Relaxed structures: C2/c LuNbO4(010) on R-3m BaNiF6(10-10)

2 cells of LuNbO4(010) on 1 of BaNiF6(10-10), with [100] along [0001]; the film is strained by +0.1% and −3.2% in the plane and +1.1% along its normal. The learned potential PET-MAD placed the film on the substrate, for up to three pairs of terminations. DFT then relaxed up to 6 Å on each side of the interface, with the rest of the substrate held and the rest of the film rigid, and the same atoms of each slab alone.

The interface (9 Ba, 54 F, 16 Lu, 16 Nb, 9 Ni and 64 O atoms), relaxed in r2SCAN+rVV10:
168
Lattice="6.913 0 0 0 7.2476 0 0 0 56" pbc="T T F"
F 4.551 0.002 7.22
F 6.704 1.224 7.909
F 6.718 6.045 7.904
Ni 5.646 0.003 8.605
Ba 2.163 0.003 8.791
F 4.587 1.271 9.325
F 4.596 5.967 9.314
F 0.101 3.626 9.358
F 2.233 2.408 9.97
F 2.23 4.847 9.972
F 6.691 0.001 10.077
Ni 1.189 3.625 10.741
Ba 4.68 3.625 10.788
F 0.163 2.381 11.489
F 0.164 4.865 11.494
F 2.381 7.245 11.487
F 4.504 1.238 12.181
F 2.292 3.623 12.155
F 4.507 6.014 12.18
Ni 3.453 0 12.909
Ba 6.901 0.001 12.893
F 2.397 1.238 13.623
F 4.701 3.624 13.571
F 2.397 6.009 13.623
F 4.516 0 14.338
F 6.82 2.386 14.286
F 6.82 4.862 14.286
Ba 2.304 3.624 15.001
Ni 5.761 3.624 15.001
F 0.093 0 15.663
F 4.701 2.386 15.716
F 4.701 4.862 15.716
F 2.212 1.238 16.378
F 6.82 3.624 16.43
F 2.212 6.009 16.378
Ni 1.152 0 17.093
Ba 4.609 0 17.093
F 0.093 1.238 17.808
F 2.397 3.624 17.755
F 0.093 6.009 17.808
F 2.212 0 18.523
F 4.516 2.386 18.47
F 4.516 4.862 18.47
Ba 0 3.624 19.185
Ni 3.456 3.624 19.185
F 4.701 0 19.848
F 2.397 2.386 19.9
F 2.397 4.862 19.9
F 6.82 1.238 20.562
F 4.516 3.624 20.615
F 6.82 6.009 20.562
Ba 2.311 0.007 21.299
Ni 5.765 7.235 21.274
F 4.701 5.978 21.934
F 4.714 1.211 22.033
F 6.892 3.805 22.049
F 2.102 2.517 22.527
F 6.835 7.194 22.692
F 2.114 4.967 22.884
Ba 4.504 3.619 23.442
Ni 1.071 3.63 23.451
F 0.021 2.325 24.022
F 2.615 0.505 24.136
F 0.022 4.746 24.361
F 4.705 6.348 24.465
F 2.142 3.389 24.828
F 4.652 1.473 25.221
Ba 0.182 0.021 25.443
Ni 3.626 0.025 25.507
F 2.605 5.855 25.605
F 2.428 0.813 26.636
F 4.789 6.871 26.872
O 0.1 1.794 27.726
O 0.301 5.627 27.728
O 4.069 2.264 27.866
O 3.284 5.118 27.931
Lu 2.088 1.913 28.709
Nb 5.539 1.943 28.849
Lu 5.246 5.55 28.763
Nb 1.783 5.49 28.853
O 2.106 7.226 29.622
O 5.25 0.228 29.693
O 5.596 3.64 29.725
O 1.723 3.797 29.741
O 0.358 1.758 30.438
O 0.068 5.69 30.432
O 3.5 2.06 30.475
O 3.822 5.393 30.507
Nb 0.182 0.107 31.326
Nb 3.645 3.721 31.361
Lu 3.647 0.108 31.454
Lu 0.195 3.725 31.465
O 5.612 0.407 32.394
O 5.139 3.422 32.414
O 2.156 4.029 32.419
O 1.68 7.05 32.377
O 3.369 1.64 33.185
O 0.465 2.197 33.186
O 6.825 5.264 33.185
O 3.922 5.821 33.186
Lu 5.374 1.916 34.11
Lu 1.917 5.54 34.11
Nb 1.917 1.916 34.3
Nb 5.373 5.539 34.3
O 1.779 0.232 35.176
O 2.055 3.599 35.172
O 5.236 3.856 35.176
O 5.512 7.223 35.172
O 3.783 1.788 35.839
O 0.052 2.044 35.833
O 0.327 5.412 35.839
O 3.508 5.668 35.833
Nb 3.644 0.103 36.71
Nb 0.188 3.727 36.71
Lu 0.189 0.106 36.9
Lu 3.645 3.73 36.9
O 2.192 0.385 37.823
O 1.639 3.45 37.824
O 5.649 4.009 37.823
O 5.096 7.074 37.824
O 6.825 1.64 38.599
O 3.922 2.197 38.6
O 3.369 5.264 38.599
O 0.465 5.821 38.6
Lu 1.917 1.916 39.524
Lu 5.374 5.54 39.524
Nb 5.373 1.916 39.714
Nb 1.917 5.539 39.714
O 5.236 0.232 40.591
O 5.512 3.599 40.586
O 1.779 3.856 40.591
O 2.055 7.223 40.586
O 3.508 2.044 41.247
O 0.052 5.668 41.247
O 0.327 1.788 41.253
O 3.783 5.412 41.253
Nb 0.188 0.103 42.125
Nb 3.644 3.727 42.125
Lu 3.645 0.106 42.315
Lu 0.189 3.73 42.315
O 5.649 0.385 43.238
O 5.096 3.45 43.239
O 2.192 4.009 43.238
O 1.639 7.074 43.239
O 3.385 1.616 44.07
O 0.444 2.219 44.072
O 6.841 5.24 44.07
O 3.901 5.843 44.072
Lu 5.371 1.917 44.976
Lu 1.915 5.541 44.976
Nb 1.915 1.916 45.163
Nb 5.371 5.54 45.163
O 1.762 0.226 46.003
O 2.061 3.607 46.003
O 5.218 3.849 46.003
O 5.518 7.231 46.003
O 3.726 1.798 46.777
O 0.096 2.034 46.78
O 0.27 5.422 46.777
O 3.552 5.658 46.78
Lu 0.179 0.104 47.7
Nb 3.639 0.105 47.663
Nb 0.182 3.728 47.663
Lu 3.636 3.728 47.7
O 2.127 0.149 48.697
O 5.148 0.067 48.699
O 1.691 3.691 48.699
O 5.584 3.772 48.697

The strained slab of C2/c LuNbO4(010) alone (16 Lu, 16 Nb and 64 O atoms), relaxed in r2SCAN+rVV10:
96
Lattice="6.913 0 0 0 7.2476 0 0 0 34.56" pbc="T T F"
O 6.882 1.871 6.857
O 3.848 1.98 6.857
O 3.425 5.495 6.857
O 0.392 5.604 6.857
Lu 1.908 1.925 7.861
Nb 5.365 1.925 7.875
Nb 1.909 5.549 7.875
Lu 5.365 5.549 7.861
O 2.015 0 8.76
O 5.258 0.226 8.759
O 5.472 3.624 8.76
O 1.802 3.849 8.759
O 0.339 1.798 9.532
O 3.479 2.051 9.532
O 3.795 5.422 9.532
O 0.023 5.675 9.532
Nb 0.181 0.113 10.385
Nb 3.638 3.736 10.385
Lu 3.637 0.113 10.534
Lu 0.181 3.737 10.534
O 5.608 0.417 11.454
O 5.123 3.435 11.457
O 2.152 4.041 11.454
O 1.667 7.059 11.457
O 3.361 1.647 12.252
O 0.458 2.204 12.253
O 6.818 5.271 12.252
O 3.914 5.828 12.253
Lu 5.366 1.923 13.177
Lu 1.91 5.547 13.177
Nb 1.909 1.923 13.367
Nb 5.366 5.546 13.367
O 1.772 0.239 14.244
O 2.048 3.606 14.239
O 5.228 3.863 14.244
O 5.505 7.23 14.239
O 3.776 1.795 14.906
O 0.044 2.051 14.9
O 0.319 5.419 14.906
O 3.501 5.675 14.9
Nb 3.637 0.11 15.778
Nb 0.18 3.734 15.778
Lu 0.181 0.113 15.968
Lu 3.638 3.737 15.968
O 2.185 0.393 16.89
O 1.632 3.457 16.892
O 5.641 4.016 16.89
O 5.089 7.081 16.892
O 6.818 1.647 17.667
O 3.914 2.204 17.668
O 3.361 5.271 17.667
O 0.458 5.828 17.668
Lu 1.91 1.923 18.592
Lu 5.366 5.547 18.592
Nb 5.366 1.923 18.782
Nb 1.909 5.546 18.782
O 5.228 0.239 19.658
O 5.505 3.606 19.653
O 1.772 3.863 19.658
O 2.048 7.23 19.653
O 0.319 1.795 20.32
O 3.501 2.051 20.315
O 3.776 5.419 20.32
O 0.044 5.675 20.315
Nb 0.18 0.11 21.192
Nb 3.637 3.734 21.192
Lu 3.638 0.113 21.382
Lu 0.181 3.737 21.382
O 5.641 0.393 22.305
O 5.089 3.457 22.306
O 2.185 4.016 22.305
O 1.632 7.081 22.306
O 3.377 1.623 23.137
O 0.437 2.226 23.14
O 6.834 5.247 23.137
O 3.893 5.85 23.14
Lu 5.364 1.924 24.043
Lu 1.907 5.548 24.043
Nb 1.907 1.923 24.23
Nb 5.364 5.546 24.23
O 1.755 0.233 25.071
O 2.054 3.614 25.07
O 5.211 3.856 25.071
O 5.51 7.238 25.07
O 3.719 1.805 25.845
O 0.089 2.041 25.847
O 0.263 5.429 25.845
O 3.545 5.665 25.847
Nb 3.631 0.112 26.731
Nb 0.175 3.735 26.731
Lu 0.172 0.111 26.768
Lu 3.629 3.735 26.768
O 5.141 0.074 27.766
O 2.12 0.156 27.764
O 1.684 3.698 27.766
O 5.577 3.78 27.764
